Relaxed surfaces of Sr2Th4H13 (P4mm)

Miller indices refer to the conventional cell with roughly a = 3.8 Å, c = 17.6 Å. A slab's termination, or an adsorbate's site, needn't be the most stable one. Unless it was free, the lattice is the bulk crystal's, which may come from another functional.

A (001) slab (13 H, 2 Sr and 4 Th atoms), relaxed in r2SCAN with the first 9 atoms held:
19
Lattice="3.6634 0 0 0 3.6634 0 0 0 32.5141" pbc="T T F"
H 1.832 0 13.161
H 0 1.832 13.161
Th 1.832 1.832 14.653
H 1.832 0 16.162
H 0 1.832 16.162
Th 0 0 17.746
H 1.832 1.832 17.735
H 1.832 0 19.319
H 0 1.832 19.319
H 0 0 7.908
Sr 1.832 1.832 8.624
H 1.832 0 10.193
H 0 1.832 10.193
Th 0 0 11.673
Th 1.832 1.832 20.818
H 1.832 0 22.313
H 0 1.832 22.313
Sr 0 0 23.88
H 1.832 1.832 24.625
